Relaxed structures from a DFT study of Si on Ga's site at the As core of the 30° Shockley partial in GaAs (F-43m)

They can include metastable forms and reference structures, such as a clean host or a free molecule. Learned potentials proposed many of the starting structures, and made any amorphous part.

The defect in the dipole's cell (As288Ga287Si, charge -2, net moment 1 μB), relaxed in r2SCAN:
576
Lattice="21.4436 -19.6645 0.9696 20.3312 19.6645 -0.8532 0 0 16.0337" pbc="T T T"
As 12.495 9.397 -0.361
Ga 28.732 10.253 -0.289
As 17.194 6.129 -0.189
As 24.157 6.129 -0.155
Ga 19.515 6.942 -0.154
Ga 26.462 6.951 -0.208
As 19.493 9.396 -0.165
As 26.435 9.402 -0.211
Ga 14.828 10.21 -0.235
Ga 21.811 10.215 -0.158
As 14.854 12.672 -0.206
Ga 24.22 3.677 -0.103
As 21.818 12.668 -0.12
Ga 17.186 13.485 -0.131
Ga 24.133 13.494 -0.149
As 24.167 15.944 -0.07
Ga 15.112 0.411 0.043
As 17.248 15.941 -0.043
Ga 19.58 16.774 -0.012
As 12.807 -0.42 0.126
Ga 26.859 -2.859 0.231
Ga 12.924 -2.898 0.269
Ga 10.706 -6.181 0.433
As 10.663 -3.754 0.425
As 31.641 -3.586 0.392
Ga 31.622 -6.07 0.493
As 8.396 -6.98 0.595
Ga 6.146 -2.882 0.731
Ga 33.998 -2.808 0.861
As 6.286 -0.428 0.958
Ga 4.014 0.411 0.967
As 41.194 -0.427 1.121
Ga 38.917 0.412 1.171
As 4.243 2.871 1.216
As 34.159 -0.365 1.28
Ga 6.61 3.658 1.301
As 6.646 6.127 1.385
Ga 34.49 3.748 1.506
As 34.529 6.19 1.534
Ga 8.989 6.916 1.554
Ga 11.329 10.249 1.615
As 11.431 2.725 1.712
As 32.189 2.997 1.673
As 13.677 6.102 1.721
Ga 29.911 7.009 1.668
As 29.894 9.447 1.689
As 9.493 -0.523 1.809
Ga 13.752 3.635 1.806
Ga 27.68 3.686 1.846
As 27.625 6.142 1.787
Ga 16.008 6.929 1.801
Ga 22.997 6.945 1.85
As 15.997 9.391 1.782
As 22.97 9.398 1.842
Ga 18.324 10.209 1.836
Ga 25.281 10.222 1.804
As 25.28 12.671 1.839
As 30.04 -0.408 1.949
As 18.437 2.859 1.9
As 25.383 2.859 1.905
Ga 20.747 3.674 1.912
As 20.685 6.127 1.857
As 18.342 12.667 1.874
Ga 20.666 13.49 1.894
As 23.219 -0.419 2.04
Ga 18.576 0.408 2.034
Ga 25.518 0.405 2.003
As 20.718 15.945 1.98
Ga 23.042 16.78 1.959
As 16.283 -0.418 2.054
Si 11.628 0.333 2.064
As 18.728 -16.788 2.212
Ga 21.045 -15.961 2.184
As 21.044 -3.686 2.18
Ga 16.399 -2.871 2.188
Ga 23.355 -2.871 2.185
As 21.109 -13.504 2.255
Ga 16.501 -12.666 2.309
Ga 23.432 -12.687 2.27
As 16.504 -10.216 2.327
As 23.452 -10.229 2.291
Ga 18.814 -9.405 2.286
Ga 25.779 -9.419 2.338
As 18.792 -6.953 2.263
As 25.769 -6.96 2.305
Ga 14.151 -6.151 2.325
Ga 21.102 -6.139 2.251
As 14.107 -3.7 2.26
As 28.051 -3.681 2.28
Ga 30.37 -2.822 2.317
Ga 11.873 -9.409 2.439
As 11.849 -6.965 2.442
Ga 28.094 -6.139 2.376
Ga 9.559 -2.868 2.449
Ga 32.166 0.657 2.374
As 30.453 -10.267 2.483
As 32.793 -6.937 2.533
Ga 7.256 -6.165 2.624
As 7.274 -3.727 2.695
Ga 35.134 -6.151 2.756
As 35.188 -3.693 2.844
Ga 37.546 -2.891 2.941
As 2.853 -0.418 2.963
Ga 0.566 0.415 3.03
Ga 7.575 0.394 2.987
As 37.78 -0.438 3.157
Ga 35.501 0.365 3.25
As 7.785 2.84 3.332
As 35.617 2.853 3.459
Ga 10.158 3.566 3.639
As 10.172 6.058 3.585
Ga 33.378 7.007 3.551
As 12.496 9.402 3.646
Ga 31.084 3.855 3.686
As 31.051 6.269 3.676
Ga 12.492 6.925 3.698
Ga 28.742 10.24 3.718
As 14.947 2.858 3.849
As 28.842 2.865 3.838
As 17.195 6.13 3.822
Ga 26.467 6.958 3.798
As 19.494 9.397 3.843
As 26.437 9.407 3.798
Ga 14.827 10.218 3.774
As 14.848 12.682 3.804
As 21.917 2.855 3.928
Ga 17.264 3.677 3.889
Ga 24.219 3.674 3.904
As 24.162 6.129 3.852
Ga 19.515 6.943 3.854
Ga 21.812 10.216 3.85
As 21.822 12.67 3.887
Ga 17.183 13.489 3.882
Ga 24.138 13.495 3.861
As 24.179 15.948 3.939
As 19.754 -0.416 4.044
As 26.628 -0.422 4.05
Ga 15.102 0.413 4.027
Ga 22.051 0.403 4.031
Ga 28.912 0.384 3.974
As 17.238 15.945 3.976
Ga 19.572 16.777 3.999
As 12.786 -0.406 4.057
As 22.192 -16.785 4.179
Ga 17.579 -15.964 4.233
Ga 24.53 -15.965 4.194
As 17.571 -3.687 4.195
As 24.532 -3.694 4.213
Ga 12.923 -2.89 4.247
Ga 19.871 -2.868 4.169
Ga 26.848 -2.867 4.248
As 17.642 -13.505 4.296
As 24.591 -13.505 4.275
Ga 19.955 -12.686 4.266
Ga 26.928 -12.698 4.346
As 19.969 -10.229 4.288
Ga 15.347 -9.403 4.339
Ga 22.286 -9.414 4.291
As 15.323 -6.956 4.319
As 22.269 -6.958 4.265
Ga 17.626 -6.138 4.264
Ga 24.589 -6.148 4.293
As 13.043 -10.22 4.418
As 26.954 -10.232 4.357
As 29.299 -6.94 4.407
As 31.656 -3.585 4.397
Ga 29.289 -9.417 4.461
Ga 10.69 -6.144 4.462
Ga 31.628 -6.07 4.498
As 10.642 -3.691 4.473
As 8.395 -6.984 4.609
Ga 6.167 -2.892 4.745
Ga 34.036 -2.846 4.854
As 6.331 -0.433 4.928
Ga 32.248 0.653 4.857
Ga 4.046 0.414 4.967
As 41.165 -0.422 5.133
Ga 38.876 0.413 5.204
As 4.245 2.874 5.225
As 34.367 -0.432 5.277
Ga 6.601 3.676 5.323
As 6.647 6.138 5.393
Ga 34.51 3.755 5.478
As 34.536 6.194 5.53
As 32.226 2.978 5.635
Ga 8.995 6.908 5.562
Ga 11.328 10.25 5.623
As 11.397 2.802 5.703
As 13.684 6.118 5.731
Ga 29.906 7.016 5.708
As 29.893 9.45 5.714
Ga 13.722 3.653 5.814
Ga 27.671 3.689 5.824
As 27.62 6.144 5.796
Ga 16.011 6.939 5.811
As 16.001 9.398 5.788
Ga 18.328 10.211 5.844
Ga 25.275 10.21 5.815
As 30.237 -0.351 5.945
As 18.441 2.858 5.911
As 25.376 2.857 5.914
Ga 20.749 3.672 5.923
As 20.684 6.125 5.865
Ga 22.995 6.941 5.856
As 22.965 9.392 5.85
As 18.346 12.667 5.88
As 25.267 12.656 5.853
Ga 20.668 13.49 5.901
As 16.286 -0.418 6.039
Ga 18.578 0.406 6.026
Ga 25.482 0.403 6.038
As 20.72 15.944 5.982
Ga 23.042 16.782 5.966
As 23.194 -0.423 6.061
Ga 11.54 0.364 6.076
As 18.719 -16.787 6.223
Ga 21.041 -15.961 6.195
As 21.039 -3.687 6.189
Ga 16.4 -2.87 6.186
Ga 23.349 -2.874 6.195
As 21.107 -13.503 6.264
Ga 16.506 -12.664 6.313
Ga 23.432 -12.686 6.28
As 16.506 -10.215 6.334
As 23.454 -10.226 6.3
Ga 18.814 -9.404 6.294
Ga 25.782 -9.415 6.35
As 18.789 -6.952 6.272
As 25.777 -6.953 6.314
Ga 14.154 -6.143 6.322
Ga 21.099 -6.14 6.26
As 14.107 -3.688 6.252
As 28.074 -3.662 6.285
Ga 30.398 -2.784 6.316
Ga 11.881 -9.432 6.434
As 11.866 -6.996 6.426
Ga 28.105 -6.125 6.383
As 30.454 -10.272 6.489
As 32.789 -6.936 6.544
Ga 7.241 -6.188 6.641
Ga 9.535 -2.956 6.562
As 7.241 -3.757 6.727
Ga 35.129 -6.149 6.775
As 35.173 -3.689 6.877
Ga 37.525 -2.878 6.958
As 2.857 -0.417 6.95
Ga 0.577 0.416 7.015
Ga 7.388 0.385 7.002
As 9.575 -0.601 7.105
As 37.698 -0.417 7.198
Ga 35.407 0.447 7.331
As 7.762 2.825 7.333
As 35.598 2.905 7.477
Ga 10.15 3.571 7.643
As 10.159 6.063 7.607
Ga 33.378 6.986 7.556
Ga 31.084 3.732 7.673
As 31.071 6.182 7.674
Ga 12.485 6.925 7.707
As 12.494 9.402 7.655
Ga 28.729 10.242 7.731
As 14.94 2.844 7.845
As 28.812 2.886 7.836
As 17.195 6.13 7.829
Ga 26.461 6.946 7.809
As 26.432 9.395 7.808
Ga 14.827 10.213 7.782
As 14.854 12.674 7.81
Ga 28.994 0.441 7.909
As 21.917 2.853 7.939
Ga 17.25 3.675 7.892
Ga 24.219 3.674 7.914
As 24.155 6.126 7.862
Ga 19.514 6.942 7.862
As 19.491 9.396 7.852
Ga 21.809 10.213 7.86
As 21.813 12.667 7.898
Ga 17.186 13.487 7.885
Ga 24.127 13.492 7.873
As 26.694 -0.411 8.029
Ga 15.144 0.391 8.042
Ga 22.03 0.4 8.047
As 17.245 15.942 7.972
As 24.159 15.942 7.953
Ga 19.577 16.775 8.002
As 12.883 -0.438 8.057
As 19.735 -0.417 8.055
As 22.194 -16.786 8.185
Ga 17.579 -15.956 8.247
Ga 24.53 -15.964 8.207
As 17.563 -3.686 8.202
As 24.538 -3.686 8.22
Ga 19.864 -2.868 8.178
Ga 26.857 -2.86 8.249
As 17.639 -13.498 8.308
As 24.593 -13.505 8.282
Ga 19.953 -12.682 8.276
As 19.969 -10.225 8.297
Ga 15.341 -9.406 8.345
Ga 22.287 -9.411 8.299
As 15.316 -6.956 8.324
As 22.271 -6.954 8.273
Ga 17.62 -6.138 8.272
Ga 24.592 -6.143 8.301
Ga 12.948 -2.892 8.267
Ga 26.931 -12.704 8.363
As 13.039 -10.237 8.426
As 26.954 -10.236 8.369
As 29.296 -6.942 8.416
As 31.642 -3.586 8.408
Ga 29.288 -9.42 8.468
Ga 10.73 -6.257 8.471
Ga 31.623 -6.069 8.509
As 10.719 -3.855 8.476
As 8.398 -6.993 8.62
Ga 6.132 -2.871 8.764
Ga 33.999 -2.807 8.877
As 6.211 -0.416 8.984
Ga 3.959 0.412 9.004
As 41.191 -0.425 9.12
Ga 38.914 0.413 9.178
As 4.229 2.869 9.242
As 34.162 -0.364 9.296
Ga 6.602 3.645 9.34
As 6.645 6.118 9.41
Ga 34.49 3.75 9.522
As 34.528 6.192 9.55
Ga 8.986 6.916 9.576
Ga 11.327 10.25 9.632
As 11.414 2.779 9.705
As 32.189 2.998 9.689
As 13.686 6.119 9.735
Ga 29.909 7.002 9.685
As 29.895 9.436 9.707
Ga 13.722 3.654 9.809
As 27.623 6.136 9.805
Ga 16.01 6.94 9.817
As 16 9.399 9.799
Ga 25.275 10.211 9.821
As 18.435 2.857 9.916
As 25.381 2.856 9.923
Ga 20.743 3.672 9.929
Ga 27.678 3.682 9.864
As 20.682 6.125 9.874
Ga 22.994 6.94 9.867
As 22.965 9.391 9.859
Ga 18.325 10.212 9.853
As 18.339 12.668 9.891
As 25.269 12.657 9.858
Ga 20.66 13.489 9.912
As 9.49 -0.63 9.954
As 30.041 -0.408 9.967
Ga 25.512 0.403 10.021
As 20.705 15.942 9.996
Ga 23.023 16.778 9.979
As 16.3 -0.42 10.07
As 23.211 -0.42 10.059
Ga 11.692 0.335 10.067
Ga 18.582 0.406 10.051
As 18.726 -16.787 10.227
Ga 21.042 -15.959 10.201
As 21.038 -3.684 10.197
Ga 16.402 -2.871 10.203
Ga 23.35 -2.871 10.202
As 21.108 -13.502 10.271
Ga 16.499 -12.663 10.326
Ga 23.432 -12.687 10.287
As 16.5 -10.211 10.345
As 23.452 -10.229 10.308
Ga 18.811 -9.402 10.303
As 25.769 -6.962 10.324
As 18.786 -6.949 10.281
Ga 14.159 -6.151 10.338
Ga 21.098 -6.138 10.268
As 14.116 -3.702 10.271
As 28.051 -3.683 10.297
Ga 30.371 -2.822 10.334
Ga 25.779 -9.421 10.359
Ga 28.095 -6.141 10.394
Ga 32.168 0.657 10.39
As 30.451 -10.266 10.501
Ga 11.888 -9.456 10.456
As 11.881 -7.031 10.461
Ga 9.567 -2.988 10.475
As 32.792 -6.936 10.55
Ga 7.241 -6.179 10.646
As 7.253 -3.748 10.722
Ga 35.134 -6.15 10.773
As 35.188 -3.692 10.86
Ga 37.545 -2.89 10.957
As 2.794 -0.423 10.983
Ga 7.519 0.328 11.039
Ga 0.527 0.417 11.046
As 37.784 -0.436 11.171
Ga 35.504 0.365 11.266
As 7.797 2.795 11.347
As 35.615 2.855 11.477
Ga 10.166 3.569 11.637
As 10.166 6.062 11.61
Ga 33.381 7 11.576
Ga 31.084 3.853 11.704
As 31.052 6.267 11.695
Ga 12.488 6.927 11.711
As 12.495 9.404 11.663
Ga 28.738 10.233 11.734
As 14.936 2.848 11.848
As 17.194 6.128 11.836
Ga 26.465 6.953 11.815
As 26.434 9.4 11.814
Ga 14.826 10.219 11.791
As 14.847 12.683 11.822
As 21.914 2.853 11.944
As 28.841 2.864 11.855
Ga 17.248 3.673 11.899
Ga 24.216 3.672 11.921
As 24.159 6.125 11.869
Ga 19.512 6.94 11.87
As 19.491 9.394 11.859
Ga 21.808 10.213 11.867
As 21.814 12.665 11.904
Ga 17.18 13.489 11.899
Ga 24.128 13.491 11.877
Ga 15.114 0.396 12.048
Ga 28.911 0.383 11.991
As 17.234 15.945 11.994
As 24.164 15.94 11.953
Ga 19.566 16.777 12.018
As 12.846 -0.437 12.124
As 19.744 -0.414 12.073
As 26.627 -0.422 12.067
Ga 22.043 0.401 12.054
As 22.183 -16.785 12.197
Ga 17.578 -15.963 12.25
Ga 24.522 -15.962 12.217
As 17.566 -3.683 12.218
As 24.529 -3.693 12.23
Ga 19.866 -2.866 12.19
As 17.641 -13.503 12.313
As 24.589 -13.503 12.294
Ga 19.953 -12.685 12.283
As 19.967 -10.227 12.305
Ga 22.284 -9.413 12.307
As 22.266 -6.957 12.282
As 15.319 -6.947 12.345
Ga 17.623 -6.135 12.285
Ga 24.587 -6.147 12.31
Ga 12.94 -2.89 12.267
Ga 26.847 -2.868 12.265
Ga 26.93 -12.709 12.372
As 26.955 -10.239 12.378
Ga 15.345 -9.397 12.361
As 29.299 -6.943 12.426
As 31.657 -3.586 12.414
As 13.047 -10.231 12.45
Ga 29.288 -9.421 12.481
Ga 10.716 -6.209 12.463
Ga 31.628 -6.071 12.517
As 10.691 -3.79 12.471
As 8.4 -6.995 12.621
Ga 6.14 -2.874 12.762
Ga 34.037 -2.846 12.871
Ga 32.251 0.652 12.874
As 6.229 -0.427 12.986
Ga 3.977 0.408 12.984
As 41.156 -0.423 13.161
Ga 38.869 0.412 13.227
As 4.236 2.865 13.241
As 34.371 -0.432 13.294
Ga 6.613 3.631 13.335
As 6.649 6.108 13.415
Ga 34.51 3.754 13.5
As 34.537 6.194 13.557
Ga 8.991 6.9 13.584
Ga 11.326 10.246 13.642
As 11.417 2.782 13.709
As 32.227 2.977 13.653
As 13.686 6.12 13.742
Ga 29.906 7.016 13.726
As 29.893 9.45 13.731
As 9.406 -0.587 13.752
Ga 13.722 3.656 13.813
Ga 27.671 3.689 13.842
As 27.62 6.144 13.814
Ga 16.011 6.94 13.823
As 16.001 9.398 13.805
Ga 25.276 10.214 13.829
As 18.435 2.857 13.923
As 25.376 2.857 13.931
Ga 20.745 3.671 13.938
As 20.683 6.124 13.882
Ga 22.995 6.941 13.873
As 22.966 9.392 13.867
Ga 18.327 10.211 13.861
As 18.345 12.666 13.897
As 25.272 12.66 13.864
Ga 20.666 13.489 13.918
As 30.239 -0.351 13.961
As 20.717 15.943 14
Ga 23.038 16.779 13.98
As 16.272 -0.417 14.082
As 23.193 -0.423 14.079
Ga 11.572 0.334 14.092
Ga 18.568 0.406 14.062
Ga 25.481 0.403 14.056
As 18.716 -16.787 14.241
Ga 21.036 -15.961 14.213
As 21.038 -3.687 14.208
Ga 16.396 -2.868 14.215
Ga 23.348 -2.873 14.213
As 21.105 -13.503 14.281
Ga 16.506 -12.662 14.332
Ga 23.43 -12.685 14.297
As 23.453 -10.226 14.316
Ga 18.813 -9.403 14.313
As 18.788 -6.951 14.291
As 25.777 -6.953 14.33
Ga 21.098 -6.14 14.278
As 14.101 -3.679 14.289
As 28.074 -3.662 14.301
Ga 30.399 -2.785 14.333
As 16.505 -10.213 14.354
Ga 25.782 -9.415 14.365
Ga 14.15 -6.135 14.354
Ga 28.105 -6.125 14.399
As 30.453 -10.278 14.513
Ga 11.882 -9.431 14.466
As 11.866 -6.998 14.461
Ga 9.539 -2.878 14.467
As 32.788 -6.939 14.562
Ga 7.245 -6.174 14.646
As 7.257 -3.744 14.724
Ga 35.128 -6.151 14.793
As 35.172 -3.691 14.896
Ga 37.525 -2.88 14.978
As 2.84 -0.421 14.986
Ga 7.575 0.315 15.035
Ga 0.567 0.415 15.05
As 37.699 -0.419 15.223
Ga 35.407 0.444 15.352
As 7.785 2.789 15.36
As 35.598 2.902 15.497
Ga 10.146 3.548 15.624
As 10.17 6.046 15.632
Ga 33.376 6.993 15.582
Ga 31.085 3.733 15.69
As 31.071 6.184 15.692
Ga 12.489 6.919 15.72
Ga 28.996 0.442 15.925
As 14.941 2.854 15.855
As 28.813 2.887 15.853
Ga 17.256 3.675 15.908
As 26.697 -0.41 16.044
As 21.917 2.854 15.954
As 19.738 -0.417 16.079
Ga 22.033 0.401 16.067
As 22.193 -16.786 16.202
Ga 24.531 -15.964 16.217
As 17.563 -3.687 16.225
As 24.54 -3.686 16.236
Ga 19.865 -2.869 16.199
Ga 17.579 -15.958 16.265
As 17.64 -13.499 16.324
As 24.591 -13.505 16.299
Ga 19.954 -12.683 16.293
As 19.971 -10.226 16.313
Ga 22.288 -9.411 16.316
As 15.315 -6.955 16.349
As 22.273 -6.955 16.289
Ga 17.62 -6.139 16.294
Ga 24.593 -6.142 16.316
Ga 26.93 -12.706 16.371
As 26.954 -10.237 16.382
Ga 15.34 -9.406 16.367
As 29.295 -6.941 16.433
As 13.036 -10.227 16.458
Ga 29.287 -9.418 16.485
